Relaxed structures: RuAl(110) on Ca-ended CaZrO3(010) (orthorhombic perovskite structure)

The metal film is strained to fit the substrate, and the learned potential PET-MAD placed it. DFT then relaxed the substrate's upper half and the film's two nearest planes, with the rest of the film rigid.

The interface (32 Al, 24 Ca, 72 O, 32 Ru and 24 Zr atoms), relaxed in r2SCAN+rVV10:
184
Lattice="0 5.7553 0 -16.6943 0 0 0 0 34.218" pbc="T T F"
O -14.985 1.121 5.5
O -9.42 1.121 5.5
O -3.855 1.121 5.5
O -15.621 3.999 5.5
O -10.056 3.999 5.5
O -4.491 3.999 5.5
Zr -16.565 0.012 5.963
Zr -11.001 0.012 5.963
Zr -5.436 0.012 5.963
Zr -14.04 2.889 5.963
Zr -8.476 2.889 5.963
Zr -2.911 2.889 5.963
O -12.33 1.574 6.319
O -6.766 1.574 6.319
O -1.201 1.574 6.319
O -12.711 4.452 6.319
O -7.146 4.452 6.319
O -1.581 4.452 6.319
Ca -13.755 0.254 7.749
Ca -8.19 0.254 7.749
Ca -2.625 0.254 7.749
Ca -11.286 3.131 7.749
Ca -5.721 3.131 7.749
Ca -0.157 3.131 7.749
O -14.546 2.656 7.872
O -8.982 2.656 7.872
O -3.417 2.656 7.872
O -16.06 5.534 7.872
O -10.495 5.534 7.872
O -4.93 5.534 7.872
O -12.247 1.706 9.384
O -6.682 1.706 9.384
O -1.117 1.706 9.384
O -12.795 4.584 9.385
O -7.23 4.584 9.385
O -1.665 4.584 9.385
Zr -13.91 2.863 9.888
Zr -8.345 2.863 9.888
Zr -2.78 2.863 9.888
Zr -11.132 5.741 9.888
Zr -5.567 5.741 9.888
Zr -0.002 5.741 9.888
O -15.04 1.181 10.366
O -9.476 1.181 10.366
O -3.911 1.181 10.366
O -15.566 4.059 10.365
O -10.001 4.059 10.365
O -4.437 4.059 10.365
O -11.734 0.242 11.866
O -6.17 0.242 11.866
O -0.605 0.242 11.866
Ca -16.618 2.578 11.866
Ca -11.053 2.578 11.866
Ca -5.488 2.578 11.866
O -13.307 3.12 11.866
O -7.742 3.12 11.866
O -2.177 3.12 11.866
Ca -13.988 5.455 11.866
Ca -8.423 5.455 11.866
Ca -2.859 5.455 11.866
O -14.999 1.131 13.431
O -9.437 1.136 13.438
O -3.857 1.136 13.421
O -15.606 4.008 13.431
O -10.054 4.013 13.421
O -4.474 4.013 13.439
Zr -5.571 0.015 13.868
Zr -13.909 2.868 13.873
Zr -8.34 2.893 13.868
Zr -2.779 2.874 13.865
Zr -0.002 5.746 13.873
Zr -11.132 5.751 13.864
O -12.229 1.724 14.33
O -1.087 1.717 14.345
O -6.64 1.759 14.295
O -12.823 4.595 14.345
O -7.27 4.637 14.295
O -1.682 4.602 14.33
Ca -8.315 0.336 15.813
Ca -2.749 0.293 15.844
O -8.923 2.664 15.848
Ca -11.16 3.17 15.843
Ca -5.594 3.213 15.813
O -4.987 5.542 15.848
Ca -13.83 0.278 15.861
O -14.512 2.614 15.888
O -3.345 2.644 15.866
Ca -0.079 3.155 15.86
O -16.091 5.492 15.887
O -10.565 5.522 15.866
O -12.201 1.762 17.407
O -6.594 1.839 17.373
O -1.707 4.639 17.407
O -7.314 4.717 17.373
O -1.048 1.76 17.538
O -12.86 4.638 17.539
Zr -11.114 0.007 17.893
Zr -5.626 0.032 17.882
Zr -13.914 2.824 17.887
Zr -8.281 2.909 17.882
Zr -2.793 2.885 17.893
Zr -16.688 5.701 17.887
O -9.432 1.211 18.271
O -3.904 1.194 18.279
O -10.003 4.072 18.28
O -4.475 4.089 18.272
O -15.018 1.121 18.355
O -15.584 3.999 18.355
Ca -11.027 2.575 19.635
Ca -2.879 5.452 19.635
Ca -0.066 2.52 19.694
Ca -5.556 2.571 19.658
Ca -13.839 5.399 19.694
Ca -8.353 5.448 19.658
O -6.219 0.372 19.8
O -7.687 3.249 19.798
O -0.619 0.05 19.901
O -11.588 0.308 19.874
O -13.289 2.927 19.901
O -2.317 3.186 19.874
Al -13.325 2.364 21.681
Al -0.576 5.241 21.681
Ru -11.168 0.584 22.03
Ru -2.733 3.463 22.03
Ru -6.914 0.621 22.209
Ru -6.986 3.498 22.209
Ru -2.762 0.656 22.449
Ru -15.182 0.786 22.419
Al -9.069 2.032 22.378
Ru -11.138 3.535 22.448
Ru -15.413 3.663 22.419
Al -4.832 4.91 22.379
Al -4.841 2.109 22.501
Al -9.058 4.987 22.502
Al -0.673 2.127 22.556
Al -13.228 5.004 22.556
Al -6.95 2.092 24.409
Al -6.951 4.969 24.409
Ru -4.86 0.647 24.502
Ru -0.717 0.619 24.48
Ru -13.213 0.737 24.49
Ru -9.018 0.664 24.507
Al -15.337 2.13 24.549
Al -11.098 2.058 24.462
Al -2.764 2.146 24.499
Ru -13.183 3.496 24.479
Ru -9.041 3.524 24.503
Ru -4.882 3.541 24.507
Ru -0.686 3.615 24.489
Al -2.802 4.936 24.463
Al -15.257 5.008 24.549
Al -11.136 5.023 24.499
Ru -15.297 0.67 26.612
Ru -11.123 0.67 26.612
Ru -6.95 0.67 26.612
Ru -2.776 0.67 26.612
Al -13.21 2.109 26.612
Al -9.037 2.109 26.612
Al -4.863 2.109 26.612
Al -0.69 2.109 26.612
Ru -15.297 3.548 26.612
Ru -11.123 3.548 26.612
Ru -6.95 3.548 26.612
Ru -2.776 3.548 26.612
Al -13.21 4.987 26.612
Al -9.037 4.987 26.612
Al -4.863 4.987 26.612
Al -0.69 4.987 26.612
Ru -13.21 0.67 28.717
Ru -9.037 0.67 28.717
Ru -4.863 0.67 28.717
Ru -0.69 0.67 28.717
Al -15.297 2.109 28.717
Al -11.123 2.109 28.717
Al -6.95 2.109 28.717
Al -2.776 2.109 28.717
Ru -13.21 3.548 28.717
Ru -9.037 3.548 28.717
Ru -4.863 3.548 28.717
Ru -0.69 3.548 28.717
Al -15.297 4.987 28.717
Al -11.123 4.987 28.717
Al -6.95 4.987 28.717
Al -2.776 4.987 28.717

The substrate's slab alone (24 Ca, 72 O and 24 Zr atoms), relaxed in r2SCAN+rVV10:
120
Lattice="0 5.7553 0 -16.6943 0 0 0 0 34.218" pbc="T T F"
O -14.985 1.121 5.5
O -9.42 1.121 5.5
O -3.855 1.121 5.5
O -15.621 3.999 5.5
O -10.056 3.999 5.5
O -4.491 3.999 5.5
Zr -16.565 0.012 5.963
Zr -11.001 0.012 5.963
Zr -5.436 0.012 5.963
Zr -14.04 2.889 5.963
Zr -8.476 2.889 5.963
Zr -2.911 2.889 5.963
O -12.33 1.574 6.319
O -6.766 1.574 6.319
O -1.201 1.574 6.319
O -12.711 4.452 6.319
O -7.146 4.452 6.319
O -1.581 4.452 6.319
Ca -13.755 0.254 7.749
Ca -8.19 0.254 7.749
Ca -2.625 0.254 7.749
Ca -11.286 3.131 7.749
Ca -5.721 3.131 7.749
Ca -0.157 3.131 7.749
O -14.546 2.656 7.872
O -8.982 2.656 7.872
O -3.417 2.656 7.872
O -16.06 5.534 7.872
O -10.495 5.534 7.872
O -4.93 5.534 7.872
O -12.247 1.706 9.384
O -6.682 1.706 9.384
O -1.117 1.706 9.384
O -12.795 4.584 9.385
O -7.23 4.584 9.385
O -1.665 4.584 9.385
Zr -13.91 2.863 9.888
Zr -8.345 2.863 9.888
Zr -2.78 2.863 9.888
Zr -11.132 5.741 9.888
Zr -5.567 5.741 9.888
Zr -0.002 5.741 9.888
O -15.04 1.181 10.366
O -9.476 1.181 10.366
O -3.911 1.181 10.366
O -15.566 4.059 10.365
O -10.001 4.059 10.365
O -4.437 4.059 10.365
O -11.734 0.242 11.866
O -6.17 0.242 11.866
O -0.605 0.242 11.866
Ca -16.618 2.578 11.866
Ca -11.053 2.578 11.866
Ca -5.488 2.578 11.866
O -13.307 3.12 11.866
O -7.742 3.12 11.866
O -2.177 3.12 11.866
Ca -13.988 5.455 11.866
Ca -8.423 5.455 11.866
Ca -2.859 5.455 11.866
O -15.007 1.149 13.403
O -9.443 1.149 13.403
O -3.878 1.149 13.403
O -15.599 4.026 13.403
O -10.034 4.026 13.403
O -4.469 4.026 13.403
Zr -16.691 0.002 13.873
Zr -11.126 0.002 13.873
Zr -5.561 0.002 13.873
Zr -13.915 2.88 13.874
Zr -8.351 2.88 13.874
Zr -2.786 2.88 13.874
O -12.226 1.727 14.332
O -6.661 1.727 14.332
O -1.097 1.727 14.332
O -12.815 4.605 14.332
O -7.251 4.605 14.332
O -1.686 4.605 14.332
Ca -13.844 0.304 15.855
Ca -8.279 0.304 15.855
Ca -2.714 0.304 15.855
O -14.512 2.634 15.861
O -8.947 2.634 15.861
O -3.382 2.634 15.861
Ca -11.198 3.182 15.856
Ca -5.633 3.182 15.856
Ca -0.068 3.182 15.856
O -16.095 5.512 15.861
O -10.53 5.512 15.861
O -4.966 5.512 15.861
O -12.169 1.801 17.469
O -6.604 1.801 17.469
O -1.04 1.801 17.469
O -12.873 4.679 17.47
O -7.308 4.679 17.47
O -1.744 4.679 17.47
Zr -13.931 2.861 17.902
Zr -8.366 2.861 17.902
Zr -2.801 2.861 17.902
Zr -16.676 5.738 17.902
Zr -11.111 5.738 17.902
Zr -5.546 5.738 17.902
O -14.953 1.105 18.322
O -9.388 1.105 18.322
O -3.823 1.105 18.322
O -15.654 3.982 18.322
O -10.09 3.982 18.322
O -4.525 3.982 18.322
Ca -11.264 2.521 19.669
Ca -5.7 2.521 19.669
Ca -0.135 2.521 19.669
Ca -13.778 5.399 19.669
Ca -8.213 5.399 19.669
Ca -2.648 5.399 19.669
O -11.671 0.296 19.832
O -6.106 0.296 19.832
O -0.542 0.296 19.832
O -13.371 3.173 19.832
O -7.806 3.173 19.832
O -2.242 3.173 19.832

The strained film alone (32 Al and 32 Ru atoms), relaxed in r2SCAN+rVV10:
64
Lattice="0 5.7553 0 -16.6943 0 0 0 0 34.218" pbc="T T F"
Ru -15.032 1.068 21.993
Ru -10.859 1.068 21.993
Ru -6.685 1.068 21.993
Ru -2.512 1.068 21.993
Al -12.945 2.507 21.981
Al -8.772 2.507 21.981
Al -4.598 2.507 21.981
Al -0.425 2.507 21.981
Ru -15.032 3.946 21.993
Ru -10.859 3.946 21.993
Ru -6.685 3.946 21.993
Ru -2.512 3.946 21.993
Al -12.945 5.385 21.981
Al -8.772 5.385 21.981
Al -4.598 5.385 21.981
Al -0.425 5.385 21.981
Ru -12.945 1.068 24.121
Ru -8.772 1.068 24.121
Ru -4.598 1.068 24.121
Ru -0.425 1.068 24.121
Al -15.032 2.507 24.127
Al -10.859 2.507 24.127
Al -6.685 2.507 24.127
Al -2.512 2.507 24.127
Ru -12.945 3.946 24.121
Ru -8.772 3.946 24.121
Ru -4.598 3.946 24.121
Ru -0.425 3.946 24.121
Al -15.032 5.385 24.127
Al -10.859 5.385 24.127
Al -6.685 5.385 24.127
Al -2.512 5.385 24.127
Ru -15.032 1.068 26.24
Ru -10.859 1.068 26.24
Ru -6.685 1.068 26.24
Ru -2.512 1.068 26.24
Al -12.946 2.507 26.24
Al -8.772 2.507 26.24
Al -4.599 2.507 26.24
Al -0.425 2.507 26.24
Ru -15.032 3.945 26.24
Ru -10.859 3.945 26.24
Ru -6.685 3.945 26.24
Ru -2.512 3.945 26.24
Al -12.946 5.384 26.24
Al -8.772 5.384 26.24
Al -4.599 5.384 26.24
Al -0.425 5.384 26.24
Ru -12.946 1.068 28.346
Ru -8.772 1.068 28.346
Ru -4.599 1.068 28.346
Ru -0.425 1.068 28.346
Al -15.032 2.507 28.345
Al -10.859 2.507 28.345
Al -6.685 2.507 28.345
Al -2.512 2.507 28.345
Ru -12.946 3.945 28.346
Ru -8.772 3.945 28.346
Ru -4.599 3.945 28.346
Ru -0.425 3.945 28.346
Al -15.032 5.384 28.345
Al -10.859 5.384 28.345
Al -6.685 5.384 28.345
Al -2.512 5.384 28.345
